Relaxed structures from a DFT study of O2 adsorbed on bare wurtzite ZnO(10-10)

They can include metastable forms and reference structures, such as a clean host or a free molecule. Learned potentials proposed many of the starting structures, and made any amorphous part.

A slab (O66Zn64, net moment 2 μB), relaxed in r2SCAN+rVV10 with the first 64 atoms held:
130
Lattice="12.9027 0 0 0 10.3924 0 0 0 26" pbc="T T F"
O 1.611 1.972 5
O 4.837 1.972 5
O 8.062 1.972 5
O 11.288 1.972 5
O 1.611 7.168 5
O 4.837 7.168 5
O 8.062 7.168 5
O 11.288 7.168 5
Zn 1.607 0.163 5.344
Zn 4.833 0.163 5.344
Zn 8.059 0.163 5.344
Zn 11.284 0.163 5.344
Zn 1.607 5.359 5.344
Zn 4.833 5.359 5.344
Zn 8.059 5.359 5.344
Zn 11.284 5.359 5.344
Zn 3.224 2.578 5.815
Zn 6.45 2.578 5.815
Zn 9.675 2.578 5.815
Zn 12.901 2.578 5.815
Zn 3.224 7.774 5.815
Zn 6.45 7.774 5.815
Zn 9.675 7.774 5.815
Zn 12.901 7.774 5.815
O 3.22 4.541 5.964
O 6.446 4.541 5.964
O 9.671 4.541 5.964
O 12.897 4.541 5.964
O 3.22 9.737 5.964
O 6.446 9.737 5.964
O 9.671 9.737 5.964
O 12.897 9.737 5.964
O 0.003 1.941 7.765
O 3.228 1.941 7.765
O 6.454 1.941 7.765
O 9.68 1.941 7.765
O 0.003 7.137 7.765
O 3.228 7.137 7.765
O 6.454 7.137 7.765
O 9.68 7.137 7.765
Zn -0.001 5.179 7.878
Zn 3.225 5.179 7.878
Zn 6.45 5.179 7.878
Zn 9.676 5.179 7.878
Zn -0.001 10.376 7.878
Zn 3.225 10.376 7.878
Zn 6.45 10.376 7.878
Zn 9.676 10.376 7.878
Zn 1.616 2.556 8.675
Zn 4.841 2.556 8.675
Zn 8.067 2.556 8.675
Zn 11.293 2.556 8.675
Zn 1.616 7.752 8.675
Zn 4.841 7.752 8.675
Zn 8.067 7.752 8.675
Zn 11.293 7.752 8.675
O 1.612 4.53 8.758
O 4.838 4.53 8.758
O 8.064 4.53 8.758
O 11.289 4.53 8.758
O 1.612 9.726 8.758
O 4.838 9.726 8.758
O 8.064 9.726 8.758
O 11.289 9.726 8.758
O 1.616 1.932 10.556
O 4.838 1.933 10.561
O 8.068 1.933 10.561
O 11.289 1.932 10.556
Zn 1.616 5.154 10.641
Zn 4.839 5.154 10.642
Zn 8.065 5.153 10.642
Zn 11.288 5.154 10.641
O 1.616 7.128 10.559
O 4.839 7.128 10.56
O 8.066 7.128 10.56
O 11.29 7.128 10.559
Zn 1.614 10.351 10.64
Zn 4.838 10.351 10.642
Zn 8.066 10.351 10.642
Zn 11.29 10.351 10.64
Zn 0.001 2.586 11.433
Zn 3.224 2.581 11.446
Zn 6.453 2.58 11.439
Zn 9.682 2.581 11.446
Zn 0.001 7.772 11.439
Zn 3.227 7.777 11.441
Zn 6.453 7.778 11.439
Zn 9.678 7.777 11.441
O 0.001 4.544 11.548
O 0.001 9.73 11.546
O 3.227 4.539 11.554
O 6.452 4.538 11.552
O 9.677 4.539 11.554
O 3.226 9.735 11.554
O 6.452 9.736 11.552
O 9.678 9.735 11.554
O 0.001 1.945 13.329
O 3.224 1.945 13.359
O 6.452 1.944 13.353
O 9.681 1.946 13.359
O 0.001 7.139 13.354
O 3.223 7.14 13.355
O 6.453 7.141 13.352
O 9.681 7.14 13.355
Zn 0.001 5.171 13.496
Zn 3.221 5.174 13.502
Zn 6.452 5.177 13.499
Zn 9.682 5.174 13.502
Zn 0.001 10.377 13.482
Zn 3.225 10.374 13.502
Zn 6.452 10.373 13.5
Zn 9.68 10.374 13.502
Zn 1.608 2.749 13.998
Zn 11.297 2.75 13.998
Zn 4.839 2.765 13.969
Zn 8.066 2.765 13.969
Zn 1.612 7.964 13.971
Zn 4.838 7.958 13.969
Zn 8.067 7.958 13.969
Zn 11.293 7.963 13.971
O 1.611 4.565 14.32
O 4.838 4.574 14.318
O 8.066 4.573 14.318
O 11.293 4.566 14.32
O 1.608 9.774 14.32
O 4.839 9.767 14.318
O 8.066 9.767 14.318
O 11.297 9.773 14.32
O 0.601 1.949 16.324
O 12.296 1.958 16.324

A slab (O66Zn64, net moment 2 μB), relaxed in r2SCAN+rVV10 with the first 64 atoms held:
130
Lattice="12.9027 0 0 0 10.3924 0 0 0 26" pbc="T T F"
O 1.611 1.972 5
O 4.837 1.972 5
O 8.062 1.972 5
O 11.288 1.972 5
O 1.611 7.168 5
O 4.837 7.168 5
O 8.062 7.168 5
O 11.288 7.168 5
Zn 1.607 0.163 5.344
Zn 4.833 0.163 5.344
Zn 8.059 0.163 5.344
Zn 11.284 0.163 5.344
Zn 1.607 5.359 5.344
Zn 4.833 5.359 5.344
Zn 8.059 5.359 5.344
Zn 11.284 5.359 5.344
Zn 3.224 2.578 5.815
Zn 6.45 2.578 5.815
Zn 9.675 2.578 5.815
Zn 12.901 2.578 5.815
Zn 3.224 7.774 5.815
Zn 6.45 7.774 5.815
Zn 9.675 7.774 5.815
Zn 12.901 7.774 5.815
O 3.22 4.541 5.964
O 6.446 4.541 5.964
O 9.671 4.541 5.964
O 12.897 4.541 5.964
O 3.22 9.737 5.964
O 6.446 9.737 5.964
O 9.671 9.737 5.964
O 12.897 9.737 5.964
O 0.003 1.941 7.765
O 3.228 1.941 7.765
O 6.454 1.941 7.765
O 9.68 1.941 7.765
O 0.003 7.137 7.765
O 3.228 7.137 7.765
O 6.454 7.137 7.765
O 9.68 7.137 7.765
Zn -0.001 5.179 7.878
Zn 3.225 5.179 7.878
Zn 6.45 5.179 7.878
Zn 9.676 5.179 7.878
Zn -0.001 10.376 7.878
Zn 3.225 10.376 7.878
Zn 6.45 10.376 7.878
Zn 9.676 10.376 7.878
Zn 1.616 2.556 8.675
Zn 4.841 2.556 8.675
Zn 8.067 2.556 8.675
Zn 11.293 2.556 8.675
Zn 1.616 7.752 8.675
Zn 4.841 7.752 8.675
Zn 8.067 7.752 8.675
Zn 11.293 7.752 8.675
O 1.612 4.53 8.758
O 4.838 4.53 8.758
O 8.064 4.53 8.758
O 11.289 4.53 8.758
O 1.612 9.726 8.758
O 4.838 9.726 8.758
O 8.064 9.726 8.758
O 11.289 9.726 8.758
O 1.613 1.932 10.559
O 4.839 1.933 10.559
O 8.067 1.932 10.558
O 11.291 1.933 10.56
Zn 1.614 5.156 10.642
Zn 4.838 5.155 10.64
Zn 8.066 5.157 10.64
Zn 11.29 5.154 10.642
O 1.618 7.13 10.561
O 4.839 7.128 10.557
O 8.063 7.13 10.56
O 11.292 7.128 10.559
Zn 1.613 10.35 10.641
Zn 4.838 10.35 10.641
Zn 8.066 10.35 10.64
Zn 11.29 10.351 10.642
Zn 0.002 2.582 11.439
Zn 3.226 2.582 11.438
Zn 6.454 2.579 11.437
Zn 9.678 2.582 11.44
Zn 0.003 7.777 11.438
Zn 3.233 7.777 11.449
Zn 6.447 7.779 11.445
Zn 9.678 7.778 11.438
O 6.453 4.537 11.548
O 3.225 9.735 11.55
O 6.453 9.737 11.549
O 0.001 4.54 11.553
O 3.227 4.539 11.553
O 9.677 4.54 11.553
O 0 9.735 11.552
O 9.678 9.736 11.553
O 6.456 1.943 13.35
O 0.002 1.946 13.353
O 3.224 1.942 13.35
O 9.676 1.946 13.354
O 0 7.141 13.352
O 3.232 7.144 13.358
O 6.447 7.143 13.351
O 9.68 7.141 13.351
Zn 0.001 5.178 13.501
Zn 3.23 5.18 13.5
Zn 6.452 5.179 13.487
Zn 9.677 5.178 13.501
Zn 0.002 10.374 13.5
Zn 3.226 10.369 13.495
Zn 6.452 10.369 13.494
Zn 9.675 10.374 13.501
Zn 1.615 2.767 13.969
Zn 4.84 2.757 13.963
Zn 8.064 2.769 13.97
Zn 11.291 2.763 13.97
Zn 4.839 7.949 14.036
Zn 1.615 7.958 13.968
Zn 8.063 7.956 13.964
Zn 11.291 7.964 13.968
O 1.616 4.575 14.319
O 4.843 4.565 14.315
O 8.061 4.578 14.321
O 11.291 4.572 14.318
O 1.613 9.767 14.317
O 4.839 9.776 14.313
O 8.063 9.764 14.319
O 11.29 9.772 14.318
O 5.052 7.016 16.242
O 6.054 6.391 16.491

A slab (O66Zn64, net moment 2 μB), relaxed in r2SCAN+rVV10 with the first 64 atoms held:
130
Lattice="12.9027 0 0 0 10.3924 0 0 0 26" pbc="T T F"
O 1.611 1.972 5
O 4.837 1.972 5
O 8.062 1.972 5
O 11.288 1.972 5
O 1.611 7.168 5
O 4.837 7.168 5
O 8.062 7.168 5
O 11.288 7.168 5
Zn 1.607 0.163 5.344
Zn 4.833 0.163 5.344
Zn 8.059 0.163 5.344
Zn 11.284 0.163 5.344
Zn 1.607 5.359 5.344
Zn 4.833 5.359 5.344
Zn 8.059 5.359 5.344
Zn 11.284 5.359 5.344
Zn 3.224 2.578 5.815
Zn 6.45 2.578 5.815
Zn 9.675 2.578 5.815
Zn 12.901 2.578 5.815
Zn 3.224 7.774 5.815
Zn 6.45 7.774 5.815
Zn 9.675 7.774 5.815
Zn 12.901 7.774 5.815
O 3.22 4.541 5.964
O 6.446 4.541 5.964
O 9.671 4.541 5.964
O 12.897 4.541 5.964
O 3.22 9.737 5.964
O 6.446 9.737 5.964
O 9.671 9.737 5.964
O 12.897 9.737 5.964
O 0.003 1.941 7.765
O 3.228 1.941 7.765
O 6.454 1.941 7.765
O 9.68 1.941 7.765
O 0.003 7.137 7.765
O 3.228 7.137 7.765
O 6.454 7.137 7.765
O 9.68 7.137 7.765
Zn -0.001 5.179 7.878
Zn 3.225 5.179 7.878
Zn 6.45 5.179 7.878
Zn 9.676 5.179 7.878
Zn -0.001 10.376 7.878
Zn 3.225 10.376 7.878
Zn 6.45 10.376 7.878
Zn 9.676 10.376 7.878
Zn 1.616 2.556 8.675
Zn 4.841 2.556 8.675
Zn 8.067 2.556 8.675
Zn 11.293 2.556 8.675
Zn 1.616 7.752 8.675
Zn 4.841 7.752 8.675
Zn 8.067 7.752 8.675
Zn 11.293 7.752 8.675
O 1.612 4.53 8.758
O 4.838 4.53 8.758
O 8.064 4.53 8.758
O 11.289 4.53 8.758
O 1.612 9.726 8.758
O 4.838 9.726 8.758
O 8.064 9.726 8.758
O 11.289 9.726 8.758
O 1.613 1.931 10.557
O 4.837 1.934 10.56
O 8.066 1.932 10.559
O 11.295 1.934 10.561
Zn 1.613 5.154 10.641
Zn 4.84 5.154 10.641
Zn 8.065 5.154 10.642
Zn 11.29 5.153 10.641
O 1.613 7.129 10.559
O 4.841 7.128 10.558
O 8.065 7.129 10.56
O 11.29 7.128 10.559
Zn 1.612 10.351 10.64
Zn 4.84 10.353 10.64
Zn 8.065 10.35 10.642
Zn 11.291 10.352 10.641
Zn 0.007 2.581 11.449
Zn 3.221 2.583 11.445
Zn 6.452 2.581 11.438
Zn 9.68 2.581 11.438
Zn 0 7.778 11.438
Zn 3.228 7.775 11.438
Zn 6.452 7.778 11.44
Zn 9.678 7.778 11.439
O 0 4.539 11.55
O 3.227 4.541 11.549
O 3.227 9.733 11.548
O 6.452 4.539 11.553
O 9.677 4.539 11.552
O 0.001 9.735 11.554
O 6.451 9.736 11.553
O 9.678 9.736 11.553
O 3.222 1.946 13.349
O 0.006 1.947 13.358
O 6.454 1.944 13.351
O 9.677 1.944 13.352
O -0.001 7.138 13.351
O 3.23 7.139 13.351
O 6.45 7.142 13.354
O 9.678 7.141 13.353
Zn 0.001 5.173 13.495
Zn 3.226 5.172 13.495
Zn 6.449 5.177 13.501
Zn 9.678 5.177 13.499
Zn 0.004 10.376 13.501
Zn 3.226 10.375 13.487
Zn 6.452 10.373 13.501
Zn 9.679 10.373 13.501
Zn 1.613 2.751 14.034
Zn 4.837 2.759 13.964
Zn 8.065 2.767 13.968
Zn 11.292 2.762 13.967
Zn 1.614 7.954 13.963
Zn 4.838 7.965 13.97
Zn 8.065 7.959 13.97
Zn 11.292 7.962 13.969
O 1.614 4.577 14.314
O 4.838 4.567 14.319
O 8.064 4.575 14.318
O 11.291 4.571 14.317
O 1.618 9.762 14.316
O 4.835 9.773 14.321
O 8.065 9.768 14.318
O 11.293 9.77 14.319
O 1.855 1.816 16.242
O 2.88 1.226 16.486

A slab (O66Zn64, net moment 2 μB), relaxed in r2SCAN+rVV10 with the first 64 atoms held:
130
Lattice="12.9027 0 0 0 10.3924 0 0 0 26" pbc="T T F"
O 1.611 1.972 5
O 4.837 1.972 5
O 8.062 1.972 5
O 11.288 1.972 5
O 1.611 7.168 5
O 4.837 7.168 5
O 8.062 7.168 5
O 11.288 7.168 5
Zn 1.607 0.163 5.344
Zn 4.833 0.163 5.344
Zn 8.059 0.163 5.344
Zn 11.284 0.163 5.344
Zn 1.607 5.359 5.344
Zn 4.833 5.359 5.344
Zn 8.059 5.359 5.344
Zn 11.284 5.359 5.344
Zn 3.224 2.578 5.815
Zn 6.45 2.578 5.815
Zn 9.675 2.578 5.815
Zn 12.901 2.578 5.815
Zn 3.224 7.774 5.815
Zn 6.45 7.774 5.815
Zn 9.675 7.774 5.815
Zn 12.901 7.774 5.815
O 3.22 4.541 5.964
O 6.446 4.541 5.964
O 9.671 4.541 5.964
O 12.897 4.541 5.964
O 3.22 9.737 5.964
O 6.446 9.737 5.964
O 9.671 9.737 5.964
O 12.897 9.737 5.964
O 0.003 1.941 7.765
O 3.228 1.941 7.765
O 6.454 1.941 7.765
O 9.68 1.941 7.765
O 0.003 7.137 7.765
O 3.228 7.137 7.765
O 6.454 7.137 7.765
O 9.68 7.137 7.765
Zn -0.001 5.179 7.878
Zn 3.225 5.179 7.878
Zn 6.45 5.179 7.878
Zn 9.676 5.179 7.878
Zn -0.001 10.376 7.878
Zn 3.225 10.376 7.878
Zn 6.45 10.376 7.878
Zn 9.676 10.376 7.878
Zn 1.616 2.556 8.675
Zn 4.841 2.556 8.675
Zn 8.067 2.556 8.675
Zn 11.293 2.556 8.675
Zn 1.616 7.752 8.675
Zn 4.841 7.752 8.675
Zn 8.067 7.752 8.675
Zn 11.293 7.752 8.675
O 1.612 4.53 8.758
O 4.838 4.53 8.758
O 8.064 4.53 8.758
O 11.289 4.53 8.758
O 1.612 9.726 8.758
O 4.838 9.726 8.758
O 8.064 9.726 8.758
O 11.289 9.726 8.758
O 1.616 1.932 10.559
O 4.84 1.932 10.56
O 8.066 1.932 10.56
O 11.29 1.932 10.559
Zn 1.614 5.155 10.64
Zn 4.838 5.155 10.642
Zn 8.066 5.155 10.642
Zn 11.29 5.155 10.64
O 1.616 7.128 10.557
O 4.838 7.13 10.561
O 8.068 7.129 10.561
O 11.29 7.128 10.557
Zn 4.839 10.35 10.642
Zn 8.065 10.35 10.642
Zn 1.616 10.35 10.64
Zn 11.288 10.35 10.64
Zn 0.002 2.575 11.439
Zn 3.227 2.581 11.441
Zn 6.453 2.583 11.438
Zn 9.678 2.581 11.441
Zn 0.002 7.783 11.433
Zn 3.224 7.777 11.446
Zn 6.453 7.776 11.439
Zn 9.682 7.778 11.445
O 0.001 4.533 11.545
O 0.001 9.741 11.548
O 3.226 4.539 11.554
O 6.452 4.54 11.552
O 9.678 4.539 11.554
O 3.227 9.736 11.554
O 6.452 9.734 11.552
O 9.677 9.736 11.554
O 0.001 7.142 13.328
O 0.001 1.943 13.354
O 3.223 1.944 13.355
O 6.453 1.945 13.352
O 9.682 1.944 13.355
O 3.225 7.142 13.36
O 6.452 7.141 13.354
O 9.681 7.142 13.359
Zn 0.001 5.181 13.481
Zn 3.226 5.178 13.502
Zn 6.452 5.177 13.501
Zn 9.679 5.178 13.502
Zn 0.001 10.368 13.496
Zn 3.221 10.37 13.502
Zn 6.453 10.374 13.498
Zn 9.683 10.371 13.502
Zn 1.612 2.77 13.97
Zn 4.838 2.761 13.969
Zn 8.067 2.762 13.969
Zn 11.294 2.77 13.97
Zn 1.608 7.944 14.001
Zn 11.297 7.946 13.996
Zn 4.84 7.963 13.969
Zn 8.066 7.962 13.969
O 1.608 4.579 14.32
O 4.839 4.57 14.318
O 8.066 4.571 14.318
O 11.297 4.579 14.32
O 1.612 9.762 14.32
O 4.839 9.771 14.317
O 8.066 9.771 14.317
O 11.293 9.762 14.32
O 0.646 7.157 16.311
O 12.341 7.155 16.331

A slab (O66Zn64, net moment 2 μB), relaxed in r2SCAN+rVV10 with the first 64 atoms held:
130
Lattice="12.9027 0 0 0 10.3924 0 0 0 26" pbc="T T F"
O 1.61 1.97 5
O 4.84 1.97 5
O 8.06 1.97 5
O 11.29 1.97 5
O 1.61 7.17 5
O 4.84 7.17 5
O 8.06 7.17 5
O 11.29 7.17 5
Zn 1.61 0.16 5.34
Zn 4.83 0.16 5.34
Zn 8.06 0.16 5.34
Zn 11.28 0.16 5.34
Zn 1.61 5.36 5.34
Zn 4.83 5.36 5.34
Zn 8.06 5.36 5.34
Zn 11.28 5.36 5.34
Zn 3.22 2.58 5.82
Zn 6.45 2.58 5.82
Zn 9.68 2.58 5.82
Zn 12.9 2.58 5.82
Zn 3.22 7.77 5.82
Zn 6.45 7.77 5.82
Zn 9.68 7.77 5.82
Zn 12.9 7.77 5.82
O 3.22 4.54 5.96
O 6.45 4.54 5.96
O 9.67 4.54 5.96
O 12.9 4.54 5.96
O 3.22 9.74 5.96
O 6.45 9.74 5.96
O 9.67 9.74 5.96
O 12.9 9.74 5.96
O 0 1.94 7.76
O 3.23 1.94 7.76
O 6.45 1.94 7.76
O 9.68 1.94 7.76
O 0 7.14 7.76
O 3.23 7.14 7.76
O 6.45 7.14 7.76
O 9.68 7.14 7.76
Zn 0 5.18 7.88
Zn 3.22 5.18 7.88
Zn 6.45 5.18 7.88
Zn 9.68 5.18 7.88
Zn 0 10.38 7.88
Zn 3.22 10.38 7.88
Zn 6.45 10.38 7.88
Zn 9.68 10.38 7.88
Zn 1.62 2.56 8.68
Zn 4.84 2.56 8.68
Zn 8.07 2.56 8.68
Zn 11.29 2.56 8.68
Zn 1.62 7.75 8.68
Zn 4.84 7.75 8.68
Zn 8.07 7.75 8.68
Zn 11.29 7.75 8.68
O 1.61 4.53 8.76
O 4.84 4.53 8.76
O 8.06 4.53 8.76
O 11.29 4.53 8.76
O 1.61 9.73 8.76
O 4.84 9.73 8.76
O 8.06 9.73 8.76
O 11.29 9.73 8.76
O 1.613 1.933 10.561
O 4.84 1.934 10.563
O 8.066 1.933 10.562
O 11.29 1.934 10.563
Zn 1.612 5.157 10.644
Zn 4.84 5.154 10.643
Zn 8.062 5.155 10.644
Zn 11.29 5.154 10.646
O 1.617 7.13 10.563
O 4.84 7.127 10.561
O 8.062 7.13 10.564
O 11.29 7.128 10.562
Zn 8.064 10.35 10.641
Zn 1.612 10.351 10.642
Zn 4.84 10.35 10.641
Zn 11.29 10.351 10.643
Zn 0.001 2.582 11.444
Zn 3.226 2.579 11.442
Zn 6.453 2.581 11.442
Zn 9.677 2.582 11.444
Zn 0.002 7.779 11.44
Zn 3.233 7.78 11.449
Zn 9.676 7.779 11.442
Zn 6.446 7.779 11.451
O 0.001 4.54 11.556
O 3.225 4.537 11.551
O 6.451 4.539 11.557
O 9.676 4.54 11.555
O 0 9.737 11.556
O 3.225 9.738 11.551
O 6.452 9.736 11.553
O 9.678 9.736 11.555
O 0.003 1.946 13.358
O 3.223 1.943 13.355
O 6.454 1.943 13.354
O 9.677 1.946 13.357
O -0.001 7.141 13.353
O 3.232 7.143 13.354
O 6.447 7.144 13.361
O 9.678 7.141 13.355
Zn 0.001 5.178 13.504
Zn 3.227 5.18 13.49
Zn 6.448 5.18 13.504
Zn 9.676 5.178 13.503
Zn 0.003 10.374 13.504
Zn 3.226 10.369 13.497
Zn 6.452 10.369 13.498
Zn 9.677 10.374 13.502
Zn 1.615 2.769 13.974
Zn 4.839 2.758 13.967
Zn 8.064 2.767 13.973
Zn 11.291 2.764 13.973
Zn 4.84 7.949 14.039
Zn 1.615 7.956 13.967
Zn 8.063 7.959 13.971
Zn 11.29 7.964 13.971
O 1.617 4.579 14.324
O 4.835 4.566 14.319
O 8.062 4.575 14.322
O 11.29 4.572 14.32
O 1.615 9.764 14.322
O 4.839 9.775 14.317
O 8.065 9.767 14.321
O 11.291 9.772 14.32
O 4.612 7.016 16.244
O 3.604 6.396 16.489
